Relaxed structures from a DFT study of AlMe3 adsorbed on bare amorphous Al2O3

They can include metastable forms and reference structures, such as a clean host or a free molecule. Learned potentials proposed many of the starting structures, and made any amorphous part.

A slab (Al37C3H15O57), relaxed in r2SCAN+rVV10 with the first 52 atoms held:
112
Lattice="10.3634 0 0 -0.0736 10.699 0 0 0 31" pbc="T T F"
H 0.559 4.656 5
H 9.607 0.713 5.199
H 5.632 10.403 5.731
O 0.467 5.129 5.829
O 9.748 10.666 5.761
H 9.216 6.821 6.071
O 5.081 10.394 6.52
H 5.85 3.325 6.611
H 1.074 0.032 6.696
O 8.667 6.339 6.703
O 9.895 2.857 6.856
O 7.309 9.059 6.923
O 7.394 1.112 7.008
O 5.21 2.731 7.013
O 2.407 3.369 7.13
Al 9.449 4.684 7.081
Al 1.776 5.05 7.104
O 2.843 6.349 7.106
Al 8.641 10.293 7.097
O 1.708 0.529 7.281
Al 1.059 2.227 7.485
Al 5.694 1.061 7.626
O 7.882 4.029 7.639
O 9.609 8.793 7.656
Al 8.473 2.212 7.85
Al 5.698 9.097 7.78
Al 8.071 7.673 7.858
O 3.776 9.044 8.201
Al 3.864 3.176 8.336
O 0.419 4.942 8.326
O 9.387 0.712 8.424
Al 3.141 7.388 8.432
O 4.031 1.361 8.509
O 6.329 7.542 8.528
Al 2.936 10.63 8.5
O 5.972 10.427 8.972
Al 6.879 4.149 9.114
O 0.801 2.328 9.245
O 5.134 4.168 9.174
Al 10.305 8.272 9.16
O 1.593 7.613 9.329
O 9.011 7.104 9.36
O 7.605 2.534 9.503
O 2.728 4.054 9.619
Al 0.226 0.58 9.739
O 4.096 6.629 9.674
Al 0.954 4.024 9.782
O 1.936 10.629 9.955
O 7.274 5.504 10.122
Al 5.875 6.843 10.183
O 9.971 9.604 10.252
Al 4.009 4.947 10.604
Al 5.889 10.113 10.678
Al 8.957 6.041 10.776
Al 8.097 1.83 10.995
O 10.149 4.616 11.007
Al 1.833 7.176 11.047
O 6.288 8.394 11.145
O 9.779 1.376 11.176
O 7.253 0.368 11.477
O 0.105 7.334 11.482
O 4.401 10.545 11.545
O 2.452 5.629 11.627
O 4.574 3.478 11.694
O 5.204 5.954 11.65
Al 2.527 10.363 11.686
O 2.553 8.521 11.907
Al 10.106 9.009 11.943
O 2.344 1.501 12.217
O 7.583 2.802 12.413
Al 0.595 1.379 12.519
O 8.536 5.844 12.502
O 0.773 10.323 12.54
Al 3.497 2.635 12.829
Al 5.92 3.258 12.841
Al 6.902 8.34 12.818
O 8.542 9.048 12.784
Al 9.901 4.648 12.892
Al 7.794 10.623 13.138
O 0.003 2.884 13.197
Al 4.846 0.041 13.326
Al 2.38 5.388 13.395
Al 5.1 6.06 13.368
O 5 1.805 13.514
O 6.273 9.856 13.593
Al 2.668 8.379 13.726
Al 8.732 2.632 13.871
O 2.991 3.884 13.86
O 6.078 4.652 13.907
O 0.707 5.556 13.861
O 3.515 6.716 13.904
O 6.445 7.075 13.862
O 3.412 9.923 13.94
Al 7.684 5.693 14.081
O 8.675 0.971 14.178
O 8.691 4.245 14.417
O 1.109 8.147 14.39
Al 0.161 6.858 14.962
O 8.75 6.792 15.092
H 1.352 5.753 16.681
C 0.598 6.514 16.935
Al 8.727 6.871 16.893
H 9.209 9.387 17.03
H 6.72 5.308 17.238
H 8.208 4.386 17.345
H 1.134 7.383 17.32
C 7.749 5.341 17.617
C 8.602 8.68 17.604
H 7.571 9.046 17.57
H 0.132 6.029 17.808
H 8.923 8.752 18.648
H 7.665 5.366 18.707

A slab (Al37C3H15O57), relaxed in r2SCAN+rVV10 with the first 52 atoms held:
112
Lattice="10.3634 0 0 -0.0736 10.699 0 0 0 31" pbc="T T F"
H 0.559 4.656 5
H 9.607 0.713 5.199
H 5.632 10.403 5.731
O 0.467 5.129 5.829
O 9.748 10.666 5.761
H 9.216 6.821 6.071
O 5.081 10.394 6.52
H 5.85 3.325 6.611
H 1.074 0.032 6.696
O 8.667 6.339 6.703
O 9.895 2.857 6.856
O 7.309 9.059 6.923
O 7.394 1.112 7.008
O 5.21 2.731 7.013
O 2.407 3.369 7.13
Al 9.449 4.684 7.081
Al 1.776 5.05 7.104
O 2.843 6.349 7.106
Al 8.641 10.293 7.097
O 1.708 0.529 7.281
Al 1.059 2.227 7.485
Al 5.694 1.061 7.626
O 7.882 4.029 7.639
O 9.609 8.793 7.656
Al 8.473 2.212 7.85
Al 5.698 9.097 7.78
Al 8.071 7.673 7.858
O 3.776 9.044 8.201
Al 3.864 3.176 8.336
O 0.419 4.942 8.326
O 9.387 0.712 8.424
Al 3.141 7.388 8.432
O 4.031 1.361 8.509
O 6.329 7.542 8.528
Al 2.936 10.63 8.5
O 5.972 10.427 8.972
Al 6.879 4.149 9.114
O 0.801 2.328 9.245
O 5.134 4.168 9.174
Al 10.305 8.272 9.16
O 1.593 7.613 9.329
O 9.011 7.104 9.36
O 7.605 2.534 9.503
O 2.728 4.054 9.619
Al 0.226 0.58 9.739
O 4.096 6.629 9.674
Al 0.954 4.024 9.782
O 1.936 10.629 9.955
O 7.274 5.504 10.122
Al 5.875 6.843 10.183
O 9.971 9.604 10.252
Al 4.009 4.947 10.604
Al 5.889 10.113 10.678
Al 8.957 6.041 10.776
Al 8.097 1.83 10.995
O 10.149 4.616 11.006
Al 1.833 7.175 11.047
O 6.288 8.394 11.145
O 9.779 1.376 11.176
O 7.253 0.368 11.477
O 0.105 7.334 11.482
O 4.401 10.545 11.545
O 2.452 5.628 11.627
O 4.574 3.478 11.694
O 5.204 5.954 11.65
Al 2.527 10.363 11.686
O 2.552 8.521 11.908
Al 10.105 9.009 11.943
O 2.344 1.5 12.216
O 7.583 2.802 12.413
Al 0.595 1.379 12.519
O 8.536 5.845 12.502
O 0.773 10.323 12.54
Al 3.497 2.634 12.829
Al 5.92 3.257 12.84
Al 6.902 8.339 12.818
O 8.542 9.048 12.784
Al 9.901 4.648 12.892
Al 7.794 10.622 13.138
O 0.003 2.884 13.196
Al 4.846 0.041 13.326
Al 2.38 5.388 13.395
Al 5.1 6.06 13.368
O 5 1.805 13.514
O 6.273 9.855 13.592
Al 2.667 8.379 13.726
Al 8.732 2.632 13.87
O 2.991 3.884 13.86
O 6.078 4.652 13.907
O 0.707 5.556 13.86
O 3.515 6.716 13.904
O 6.446 7.074 13.862
O 3.412 9.923 13.94
Al 7.684 5.693 14.081
O 8.675 0.971 14.178
O 8.691 4.245 14.416
O 1.109 8.147 14.391
Al 0.161 6.857 14.963
O 8.75 6.79 15.095
H 1.362 5.755 16.675
C 0.603 6.509 16.934
Al 8.73 6.851 16.897
H 9.188 9.37 17.062
H 6.737 5.266 17.226
H 8.234 4.358 17.332
H 1.133 7.38 17.321
C 7.765 5.306 17.608
C 8.592 8.65 17.63
H 7.556 9.006 17.605
H 0.143 6.017 17.806
H 7.676 5.325 18.698
H 8.917 8.712 18.672

A slab (Al37C3H15O57), relaxed in r2SCAN+rVV10 with the first 52 atoms held:
112
Lattice="10.3634 0 0 -0.0736 10.699 0 0 0 31" pbc="T T F"
H 0.559 4.656 5
H 9.607 0.713 5.199
H 5.632 10.403 5.731
O 0.467 5.129 5.829
O 9.748 10.666 5.761
H 9.216 6.821 6.071
O 5.081 10.394 6.52
H 5.85 3.325 6.611
H 1.074 0.032 6.696
O 8.667 6.339 6.703
O 9.895 2.857 6.856
O 7.309 9.059 6.923
O 7.394 1.112 7.008
O 5.21 2.731 7.013
O 2.407 3.369 7.13
Al 9.449 4.684 7.081
Al 1.776 5.05 7.104
O 2.843 6.349 7.106
Al 8.641 10.293 7.097
O 1.708 0.529 7.281
Al 1.059 2.227 7.485
Al 5.694 1.061 7.626
O 7.882 4.029 7.639
O 9.609 8.793 7.656
Al 8.473 2.212 7.85
Al 5.698 9.097 7.78
Al 8.071 7.673 7.858
O 3.776 9.044 8.201
Al 3.864 3.176 8.336
O 0.419 4.942 8.326
O 9.387 0.712 8.424
Al 3.141 7.388 8.432
O 4.031 1.361 8.509
O 6.329 7.542 8.528
Al 2.936 10.63 8.5
O 5.972 10.427 8.972
Al 6.879 4.149 9.114
O 0.801 2.328 9.245
O 5.134 4.168 9.174
Al 10.305 8.272 9.16
O 1.593 7.613 9.329
O 9.011 7.104 9.36
O 7.605 2.534 9.503
O 2.728 4.054 9.619
Al 0.226 0.58 9.739
O 4.096 6.629 9.674
Al 0.954 4.024 9.782
O 1.936 10.629 9.955
O 7.274 5.504 10.122
Al 5.875 6.843 10.183
O 9.971 9.604 10.252
Al 4.009 4.947 10.604
Al 5.861 10.111 10.68
Al 8.938 6.04 10.767
Al 8.102 1.819 10.985
O 10.13 4.638 10.957
Al 1.853 7.173 11.053
O 9.774 1.337 11.185
O 6.257 8.399 11.168
O 7.257 0.35 11.428
O 0.123 7.322 11.47
O 2.481 5.608 11.611
O 5.226 5.936 11.64
O 4.385 10.551 11.584
Al 2.492 10.348 11.707
O 4.478 3.512 11.8
Al 10.098 8.978 11.906
O 2.565 8.49 11.976
O 2.266 1.443 12.321
O 7.535 2.733 12.445
O 8.513 5.832 12.489
O 0.776 10.23 12.565
Al 0.463 1.281 12.669
O 8.551 9.021 12.74
Al 9.904 4.683 12.825
Al 6.908 8.362 12.838
Al 3.43 2.579 12.887
Al 5.888 3.26 12.895
Al 7.878 10.623 13.045
O 0.036 2.962 13.092
Al 4.868 0.032 13.367
Al 2.404 5.403 13.363
Al 5.18 6.067 13.361
O 4.95 1.807 13.564
O 6.356 9.933 13.606
O 0.726 5.631 13.695
Al 8.794 2.658 13.804
Al 2.72 8.34 13.813
O 9.045 0.948 13.871
O 6.093 4.655 13.931
O 3.574 6.653 13.896
O 6.484 7.098 13.883
O 2.858 3.833 13.982
O 3.509 9.851 14.035
Al 7.783 5.758 14.171
O 8.715 4.229 14.414
O 1.273 8.052 14.678
Al 0.168 6.792 14.943
O 8.858 6.768 15.129
H 1.904 1.064 15.157
H 0.459 1.92 15.714
Al 2.504 3.545 15.843
C 1.539 1.817 15.872
H 0.32 4.96 16.035
H 1.824 6.075 16.057
H 4.953 2.859 16.34
C 1.342 5.142 16.398
H 4.765 4.588 16.589
C 4.263 3.622 16.716
H 1.643 1.327 16.846
H 1.28 5.24 17.485
H 4.177 3.457 17.796

A slab (Al37C3H15O57), relaxed in r2SCAN+rVV10 with the first 52 atoms held:
112
Lattice="10.3634 0 0 -0.0736 10.699 0 0 0 31" pbc="T T F"
H 0.559 4.656 5
H 9.607 0.713 5.199
H 5.632 10.403 5.731
O 0.467 5.129 5.829
O 9.748 10.666 5.761
H 9.216 6.821 6.071
O 5.081 10.394 6.52
H 5.85 3.325 6.611
H 1.074 0.032 6.696
O 8.667 6.339 6.703
O 9.895 2.857 6.856
O 7.309 9.059 6.923
O 7.394 1.112 7.008
O 5.21 2.731 7.013
O 2.407 3.369 7.13
Al 9.449 4.684 7.081
Al 1.776 5.05 7.104
O 2.843 6.349 7.106
Al 8.641 10.293 7.097
O 1.708 0.529 7.281
Al 1.059 2.227 7.485
Al 5.694 1.061 7.626
O 7.882 4.029 7.639
O 9.609 8.793 7.656
Al 8.473 2.212 7.85
Al 5.698 9.097 7.78
Al 8.071 7.673 7.858
O 3.776 9.044 8.201
Al 3.864 3.176 8.336
O 0.419 4.942 8.326
O 9.387 0.712 8.424
Al 3.141 7.388 8.432
O 4.031 1.361 8.509
O 6.329 7.542 8.528
Al 2.936 10.63 8.5
O 5.972 10.427 8.972
Al 6.879 4.149 9.114
O 0.801 2.328 9.245
O 5.134 4.168 9.174
Al 10.305 8.272 9.16
O 1.593 7.613 9.329
O 9.011 7.104 9.36
O 7.605 2.534 9.503
O 2.728 4.054 9.619
Al 0.226 0.58 9.739
O 4.096 6.629 9.674
Al 0.954 4.024 9.782
O 1.936 10.629 9.955
O 7.274 5.504 10.122
Al 5.875 6.843 10.183
O 9.971 9.604 10.252
Al 4.009 4.947 10.604
Al 5.859 10.133 10.68
Al 8.944 6.05 10.771
O 10.154 4.641 10.913
Al 8.085 1.857 11.003
Al 1.824 7.149 11.021
O 9.767 1.446 11.165
O 6.253 8.411 11.169
O 7.259 0.371 11.439
O 0.068 7.216 11.447
O 4.374 10.575 11.572
O 4.53 3.475 11.705
O 2.442 5.616 11.659
O 5.196 5.972 11.652
Al 2.464 10.446 11.67
O 2.488 8.556 11.837
Al 10.256 8.878 12.146
O 2.223 1.577 12.28
O 7.52 2.792 12.461
O 0.776 10.376 12.508
Al 0.424 1.39 12.635
O 8.586 5.607 12.576
Al 10.158 4.759 12.691
Al 6.9 8.387 12.83
O 8.565 8.999 12.782
Al 3.439 2.649 12.858
Al 5.851 3.259 12.876
Al 7.899 10.619 13.032
O 10.3 3.073 13.2
Al 4.832 0.04 13.353
Al 5.107 6.136 13.365
O 4.941 1.806 13.544
Al 2.44 5.415 13.451
Al 2.553 8.416 13.639
O 6.339 9.942 13.596
O 9.042 0.991 13.84
O 6.534 7.072 13.849
Al 8.701 2.701 13.857
O 3.04 3.918 13.918
O 6.007 4.691 13.883
O 0.768 5.58 13.875
O 3.499 6.811 13.888
O 0.795 8.201 13.868
O 3.403 9.88 13.963
Al 7.656 5.591 14.115
O 8.248 3.967 14.905
Al 0.195 6.93 14.967
O 8.888 6.343 15.255
H 0.933 3.97 16.192
Al 8.855 4.861 16.415
C 1.229 7.117 16.621
H 2.002 6.351 16.729
H 1.733 8.088 16.675
C 0.158 4 16.963
H 6.442 5.469 17.105
H 10.288 2.957 17.217
H 0.613 7.048 17.523
C 7.347 5.136 17.626
H 0.608 4.433 17.859
H 7.074 4.225 18.167
H 7.562 5.898 18.383

A slab (Al37C3H15O57), relaxed in r2SCAN+rVV10 with the first 52 atoms held:
112
Lattice="10.3634 0 0 -0.0736 10.699 0 0 0 31" pbc="T T F"
H 0.559 4.656 5
H 9.607 0.713 5.199
H 5.632 10.403 5.731
O 0.467 5.129 5.829
O 9.748 10.666 5.761
H 9.216 6.821 6.071
O 5.081 10.394 6.52
H 5.85 3.325 6.611
H 1.074 0.032 6.696
O 8.667 6.339 6.703
O 9.895 2.857 6.856
O 7.309 9.059 6.923
O 7.394 1.112 7.008
O 5.21 2.731 7.013
O 2.407 3.369 7.13
Al 9.449 4.684 7.081
Al 1.776 5.05 7.104
O 2.843 6.349 7.106
Al 8.641 10.293 7.097
O 1.708 0.529 7.281
Al 1.059 2.227 7.485
Al 5.694 1.061 7.626
O 7.882 4.029 7.639
O 9.609 8.793 7.656
Al 8.473 2.212 7.85
Al 5.698 9.097 7.78
Al 8.071 7.673 7.858
O 3.776 9.044 8.201
Al 3.864 3.176 8.336
O 0.419 4.942 8.326
O 9.387 0.712 8.424
Al 3.141 7.388 8.432
O 4.031 1.361 8.509
O 6.329 7.542 8.528
Al 2.936 10.63 8.5
O 5.972 10.427 8.972
Al 6.879 4.149 9.114
O 0.801 2.328 9.245
O 5.134 4.168 9.174
Al 10.305 8.272 9.16
O 1.593 7.613 9.329
O 9.011 7.104 9.36
O 7.605 2.534 9.503
O 2.728 4.054 9.619
Al 0.226 0.58 9.739
O 4.096 6.629 9.674
Al 0.954 4.024 9.782
O 1.936 10.629 9.955
O 7.274 5.504 10.122
Al 5.875 6.843 10.183
O 9.971 9.604 10.252
Al 4.009 4.947 10.604
Al 5.836 10.152 10.683
Al 8.956 6.025 10.766
Al 8.104 1.874 11.037
O 10.141 4.599 10.97
Al 1.846 7.183 11.054
O 6.212 8.42 11.145
O 9.784 1.394 11.162
O 7.248 0.377 11.438
O 0.097 7.301 11.48
O 2.462 5.625 11.609
O 5.214 5.946 11.644
O 4.354 10.561 11.6
Al 2.447 10.382 11.702
O 4.522 3.475 11.754
Al 10.072 8.975 11.9
O 2.555 8.503 11.971
O 2.194 1.457 12.353
O 7.552 2.764 12.521
O 8.539 5.702 12.507
O 0.765 10.213 12.538
Al 0.351 1.269 12.715
O 8.506 8.959 12.723
Al 9.936 4.569 12.801
Al 6.83 8.384 12.805
Al 3.399 2.6 12.857
Al 5.87 3.2 12.921
Al 7.874 10.603 13.039
O 10.246 2.929 13.314
Al 4.836 0.036 13.384
Al 2.38 5.368 13.366
Al 5.094 6.053 13.356
O 4.899 1.794 13.566
O 6.334 9.928 13.599
O 9.185 0.826 13.741
O 0.682 5.6 13.717
O 6.454 7.08 13.831
Al 2.686 8.358 13.791
O 2.907 3.861 13.896
O 6.072 4.661 13.916
O 3.514 6.674 13.912
Al 7.648 5.696 14.028
O 3.522 9.821 14.094
Al 8.597 2.518 14.152
O 1.196 8.112 14.627
O 8.669 4.285 14.706
Al 0.159 6.82 14.889
O 8.779 6.661 15.196
H 6.952 0.935 15.557
C 7.375 1.942 15.61
H 6.552 2.631 15.82
Al 9.092 5.179 16.217
H 1.616 6.126 16.293
H 7.994 1.935 16.519
H 1.069 4.527 16.508
C 0.719 5.564 16.599
H 7.086 4.534 17.645
H 0.63 5.801 17.663
C 8.143 4.728 17.838
H 8.543 3.828 18.313
H 8.205 5.535 18.573

A slab (Al37C3H15O57), relaxed in r2SCAN+rVV10 with the first 52 atoms held:
112
Lattice="10.3634 0 0 -0.0736 10.699 0 0 0 31" pbc="T T F"
H 0.559 4.656 5
H 9.607 0.713 5.199
H 5.632 10.403 5.731
O 0.467 5.129 5.829
O 9.748 10.666 5.761
H 9.216 6.821 6.071
O 5.081 10.394 6.52
H 5.85 3.325 6.611
H 1.074 0.032 6.696
O 8.667 6.339 6.703
O 9.895 2.857 6.856
O 7.309 9.059 6.923
O 7.394 1.112 7.008
O 5.21 2.731 7.013
O 2.407 3.369 7.13
Al 9.449 4.684 7.081
Al 1.776 5.05 7.104
O 2.843 6.349 7.106
Al 8.641 10.293 7.097
O 1.708 0.529 7.281
Al 1.059 2.227 7.485
Al 5.694 1.061 7.626
O 7.882 4.029 7.639
O 9.609 8.793 7.656
Al 8.473 2.212 7.85
Al 5.698 9.097 7.78
Al 8.071 7.673 7.858
O 3.776 9.044 8.201
Al 3.864 3.176 8.336
O 0.419 4.942 8.326
O 9.387 0.712 8.424
Al 3.141 7.388 8.432
O 4.031 1.361 8.509
O 6.329 7.542 8.528
Al 2.936 10.63 8.5
O 5.972 10.427 8.972
Al 6.879 4.149 9.114
O 0.801 2.328 9.245
O 5.134 4.168 9.174
Al 10.305 8.272 9.16
O 1.593 7.613 9.329
O 9.011 7.104 9.36
O 7.605 2.534 9.503
O 2.728 4.054 9.619
Al 0.226 0.58 9.739
O 4.096 6.629 9.674
Al 0.954 4.024 9.782
O 1.936 10.629 9.955
O 7.274 5.504 10.122
Al 5.875 6.843 10.183
O 9.971 9.604 10.252
Al 4.009 4.947 10.604
Al 5.867 10.147 10.686
Al 8.937 6.022 10.777
Al 8.089 1.905 11.039
O 10.131 4.587 10.95
Al 1.821 7.178 11.057
O 9.784 1.4 11.185
O 6.252 8.419 11.17
O 7.268 0.38 11.447
O 0.066 7.303 11.493
O 2.441 5.625 11.614
O 5.211 5.947 11.642
O 4.371 10.54 11.595
O 4.484 3.492 11.749
Al 2.465 10.378 11.7
Al 10.062 8.989 11.909
O 2.519 8.507 11.968
O 2.235 1.443 12.349
O 7.505 2.885 12.338
O 8.555 5.639 12.543
O 0.748 10.233 12.561
Al 0.395 1.282 12.68
Al 9.944 4.512 12.742
Al 5.898 3.228 12.842
Al 6.864 8.418 12.846
O 8.528 9.041 12.782
Al 3.419 2.609 12.88
Al 7.869 10.697 13.071
Al 4.838 0.044 13.375
O 0.093 2.944 13.351
Al 2.376 5.356 13.375
Al 5.104 6.067 13.354
O 4.939 1.804 13.554
O 6.345 9.968 13.637
O 0.66 5.547 13.714
O 6.492 7.066 13.818
Al 2.669 8.35 13.787
O 9.106 0.96 13.868
O 2.917 3.86 13.926
O 6.045 4.65 13.923
O 3.512 6.678 13.904
Al 7.633 5.595 14.047
O 3.508 9.822 14.07
O 1.166 8.067 14.6
Al 9.368 2.511 14.726
O 8.583 4.122 14.869
Al 0.131 6.765 14.872
O 8.763 6.554 15.199
Al 9.073 5.138 16.308
H 0.516 1.355 16.395
H 1.255 4.628 16.373
H 1.471 6.341 16.432
C 10.024 2.031 16.505
C 0.72 5.551 16.613
H 9.256 1.461 17.039
H -0.017 2.823 17.184
H 7.018 4.636 17.726
H 0.619 5.613 17.702
C 8.065 4.87 17.938
H 8.457 4.045 18.538
H 8.077 5.763 18.569

The free adsorbate (AlC3H9), relaxed in r2SCAN+rVV10:
13
AlC3H9
Al 0 0 0.002
C -1.32 -1.438 0.077
H -1.798 -1.472 1.063
H -0.905 -2.43 -0.114
H -2.132 -1.274 -0.638
C -0.575 1.861 0.137
H -1.65 1.982 0.287
H -0.308 2.419 -0.766
H -0.068 2.374 0.96
C 1.895 -0.423 -0.212
H 2.229 -1.154 0.53
H 2.079 -0.889 -1.187
H 2.553 0.445 -0.141
